Relaxed structures from a DFT study of a vacancy of Se in free-standing monolayer PdSe2 (pentagonal)

They can include metastable forms and reference structures, such as a clean host or a free molecule. Learned potentials proposed many of the starting structures, and made any amorphous part.

A slab (Pd24Se47, charge +1, net moment 1 μB), relaxed in rev-vdW-DF2:
71
Lattice="17.0348 11.7633 0 -17.0348 11.7633 0 0 0 18" pbc="T T F"
Se -2.832 10.227 8.122
Se -14.314 10.251 8.148
Se -6.915 7.259 8.213
Se -1.206 7.251 8.157
Se 10.106 7.298 8.233
Se -8.551 10.227 8.198
Se 14.145 10.238 8.192
Se -6.957 13.161 8.198
Se -1.216 13.194 8.198
Se 10.148 13.185 8.244
Se -8.557 16.107 8.23
Se -2.838 16.128 8.164
Se 4.399 19.052 8.224
Se -2.765 4.227 8.258
Se 2.812 4.353 8.309
Se 4.42 7.302 8.3
Se 2.829 10.238 8.293
Se 8.512 10.235 8.251
Se 4.434 13.185 8.291
Se 2.813 16.147 8.324
Se 8.547 16.099 8.281
Se -1.205 19.121 8.253
Se -12.709 13.157 8.352
Se -0.759 1.02 8.809
Pd -3.428 6.53 8.91
Pd -6.308 9.51 8.935
Pd -0.629 9.512 8.947
Pd -15.002 12.535 8.862
Pd -3.458 12.465 8.909
Pd -6.313 15.4 8.948
Pd -0.672 21.375 8.93
Pd -9.144 6.585 8.995
Pd 7.89 6.587 9.018
Pd -12.045 9.541 8.954
Pd 10.748 9.53 8.999
Pd -9.184 12.462 8.989
Pd 7.919 12.474 9.03
Pd -0.631 15.443 8.999
Pd 5.052 15.427 9.049
Pd 10.786 15.394 9.049
Pd -3.445 18.364 8.963
Pd -0.552 3.539 9.088
Pd 5.025 3.635 9.054
Pd 2.194 6.587 9.059
Pd 5.059 9.537 9.058
Pd 2.203 12.48 9.05
Pd 2.187 18.402 9.07
Pd 13.747 12.393 9.185
Se -4.059 8.792 9.628
Se -9.807 8.831 9.716
Se -5.679 11.751 9.692
Se -0.043 11.759 9.75
Se 11.435 11.772 9.709
Se -4.075 14.702 9.683
Se -5.666 17.631 9.713
Se -3.986 2.916 9.838
Se -0.052 5.845 9.753
Se -5.644 5.886 9.754
Se 5.672 5.876 9.792
Se 1.57 8.829 9.808
Se 7.295 8.832 9.803
Se -11.405 11.735 9.793
Se 5.688 11.779 9.808
Se -9.765 14.698 9.784
Se 1.571 14.719 9.828
Se 7.288 14.713 9.806
Se -0.035 17.691 9.821
Se 5.659 17.677 9.773
Se -4.07 20.582 9.755
Se 1.538 20.697 9.758
Se 1.647 2.929 9.878

A slab (Pd24Se47), relaxed in rev-vdW-DF2:
71
Lattice="17.0348 11.7633 0 -17.0348 11.7633 0 0 0 18" pbc="T T F"
Se -2.83 10.221 8.116
Se -14.307 10.253 8.116
Se -2.775 4.21 8.247
Se -6.909 7.249 8.208
Se -1.203 7.244 8.167
Se 10.099 7.308 8.228
Se -8.547 10.223 8.173
Se 14.16 10.266 8.176
Se -6.956 13.165 8.174
Se -1.211 13.198 8.2
Se -8.557 16.112 8.225
Se -2.828 16.138 8.151
Se 4.392 19.056 8.209
Se 2.798 4.342 8.341
Se 4.415 7.297 8.32
Se 2.827 10.234 8.323
Se 8.518 10.243 8.281
Se -12.722 13.167 8.311
Se 4.432 13.182 8.311
Se 10.157 13.17 8.274
Se 2.815 16.15 8.326
Se 8.554 16.097 8.282
Se -1.208 19.147 8.25
Se -0.756 0.989 8.581
Pd -3.426 6.525 8.904
Pd -12.042 9.544 8.925
Pd -6.306 9.508 8.916
Pd -15.011 12.526 8.853
Pd -3.455 12.466 8.893
Pd -6.312 15.404 8.93
Pd -3.445 18.374 8.947
Pd -0.666 21.407 8.913
Pd -9.142 6.585 8.985
Pd 7.888 6.585 9.021
Pd -0.633 9.509 8.957
Pd 10.754 9.535 9.011
Pd -9.183 12.459 8.956
Pd -0.629 15.449 8.997
Pd -0.565 3.536 9.087
Pd 5.02 3.633 9.056
Pd 2.19 6.577 9.083
Pd 5.055 9.534 9.081
Pd 2.201 12.481 9.068
Pd 7.922 12.476 9.06
Pd 5.052 15.428 9.052
Pd 10.787 15.385 9.058
Pd 2.182 18.41 9.061
Pd 13.74 12.403 9.164
Se -4.063 8.788 9.625
Se -9.807 8.834 9.693
Se -5.677 11.75 9.665
Se -4.075 14.705 9.659
Se -5.665 17.635 9.697
Se -4.055 20.594 9.738
Se 1.546 20.715 9.742
Se -0.055 5.83 9.766
Se -5.633 5.876 9.753
Se 5.674 5.87 9.811
Se 1.556 8.82 9.828
Se 7.291 8.824 9.814
Se -11.409 11.743 9.754
Se -0.047 11.758 9.755
Se 5.689 11.778 9.83
Se 11.444 11.768 9.76
Se -9.77 14.685 9.761
Se 1.57 14.726 9.832
Se 7.289 14.721 9.811
Se -0.037 17.704 9.811
Se 5.659 17.685 9.76
Se -3.985 2.924 9.867
Se 1.605 2.893 9.884

A slab (Pd24Se47, charge -1, net moment 1 μB), relaxed in rev-vdW-DF2:
71
Lattice="17.0348 11.7633 0 -17.0348 11.7633 0 0 0 18" pbc="T T F"
Se -2.85 10.228 8.124
Se 14.287 10.322 8.098
Se -2.831 16.099 8.13
Se -2.786 4.27 8.219
Se -6.911 7.267 8.201
Se -1.206 7.278 8.168
Se 10.106 7.285 8.162
Se -14.34 10.246 8.2
Se -8.554 10.229 8.187
Se 2.834 10.233 8.242
Se 8.534 10.246 8.201
Se -6.966 13.163 8.19
Se -1.235 13.173 8.163
Se 4.441 13.176 8.231
Se 10.169 13.172 8.21
Se -8.56 16.103 8.216
Se 2.82 16.126 8.246
Se 8.554 16.105 8.225
Se -1.223 19.035 8.151
Se 4.381 19.071 8.191
Se 4.42 7.291 8.269
Se 2.781 4.354 8.371
Se -12.761 13.173 8.357
Se -0.796 1.209 8.655
Pd -3.434 6.557 8.907
Pd -6.315 9.519 8.937
Pd -0.638 9.535 8.933
Pd 10.777 9.526 8.897
Pd -12.048 9.553 8.947
Pd -15.053 12.526 8.911
Pd -3.473 12.462 8.903
Pd -6.321 15.403 8.936
Pd -3.455 18.336 8.875
Pd -0.606 21.272 8.867
Pd -9.144 6.584 8.954
Pd 7.89 6.587 8.974
Pd 5.064 9.533 9.004
Pd -9.196 12.462 8.969
Pd 2.212 12.476 8.994
Pd 7.932 12.476 8.987
Pd -0.625 15.405 8.961
Pd 5.058 15.417 8.979
Pd 10.784 15.388 9.004
Pd 2.186 18.364 9.026
Pd 5.007 3.639 9.067
Pd -0.59 3.663 9.093
Pd 2.198 6.61 9.074
Pd 13.762 12.434 9.12
Se -4.013 20.6 9.586
Se -5.639 5.871 9.728
Se -9.81 8.822 9.694
Se -4.073 8.808 9.652
Se 7.302 8.834 9.737
Se 11.47 11.742 9.669
Se -5.691 11.756 9.69
Se -0.032 11.771 9.719
Se -4.085 14.702 9.672
Se 7.294 14.716 9.745
Se -5.677 17.646 9.677
Se -0.048 17.65 9.749
Se 5.656 17.669 9.709
Se -3.998 2.938 9.812
Se -0.048 5.934 9.811
Se 5.677 5.887 9.782
Se 1.567 8.854 9.778
Se -11.421 11.748 9.777
Se 5.699 11.775 9.75
Se -9.782 14.691 9.762
Se 1.59 14.709 9.768
Se 1.557 20.632 9.795
Se 1.543 2.916 9.902

A slab (Pd24Se47, charge -2), relaxed in rev-vdW-DF2:
71
Lattice="17.0348 11.7633 0 -17.0348 11.7633 0 0 0 18" pbc="T T F"
Se -14.168 10.208 7.958
Se -1.395 18.927 7.987
Se -1.149 1.326 8.16
Se -2.835 4.349 8.245
Se -12.553 13.257 8.158
Se 4.369 19.077 8.227
Se -6.921 7.287 8.292
Se -8.512 10.238 8.269
Se -6.896 13.191 8.343
Se -2.869 16.069 8.323
Se 8.5 16.107 8.311
Se -1.198 7.288 8.401
Se 10.129 7.276 8.438
Se -2.825 10.22 8.392
Se 14.6 10.29 8.428
Se 10.14 13.133 8.386
Se -1.236 13.155 8.431
Se -8.515 16.142 8.409
Se 2.783 16.186 8.417
Se 2.797 4.327 8.452
Se 4.429 7.295 8.524
Se 2.817 10.241 8.542
Se 8.546 10.231 8.479
Se 4.404 13.191 8.46
Pd -14.824 12.416 8.664
Pd -11.98 9.557 8.904
Pd -0.626 3.59 9.014
Pd -9.159 6.6 9.037
Pd -9.138 12.472 9.042
Pd 13.67 12.459 9.045
Pd -3.509 18.304 9.026
Pd 2.084 18.485 8.973
Pd -0.073 22.821 8.989
Pd 5.057 3.655 9.127
Pd -3.451 6.576 9.064
Pd -6.305 9.521 9.078
Pd 10.818 9.527 9.124
Pd -0.638 15.427 9.124
Pd 10.739 15.394 9.066
Pd 5.023 15.454 9.146
Pd 7.895 6.597 9.226
Pd -0.622 9.52 9.224
Pd -3.472 12.444 9.163
Pd 7.909 12.481 9.19
Pd -6.301 15.414 9.174
Pd 2.2 6.557 9.258
Pd 5.055 9.543 9.27
Pd 2.195 12.503 9.264
Se 1.473 20.903 9.569
Se -11.407 11.786 9.691
Se -0.151 17.781 9.663
Se 1.494 2.69 9.758
Se -4.041 2.94 9.78
Se -5.674 5.864 9.806
Se -9.784 8.845 9.777
Se 5.627 17.722 9.802
Se -3.932 20.586 9.762
Se -0.031 5.791 9.912
Se -4.094 8.796 9.874
Se -5.708 11.749 9.882
Se 11.475 11.742 9.87
Se -9.764 14.679 9.875
Se -4.077 14.69 9.92
Se 7.268 14.746 9.879
Se 5.677 5.863 10.012
Se 1.573 8.795 10.042
Se 7.293 8.831 10.007
Se -0.032 11.773 10.007
Se 5.684 11.8 9.983
Se 1.562 14.781 9.964
Se -5.677 17.647 9.98
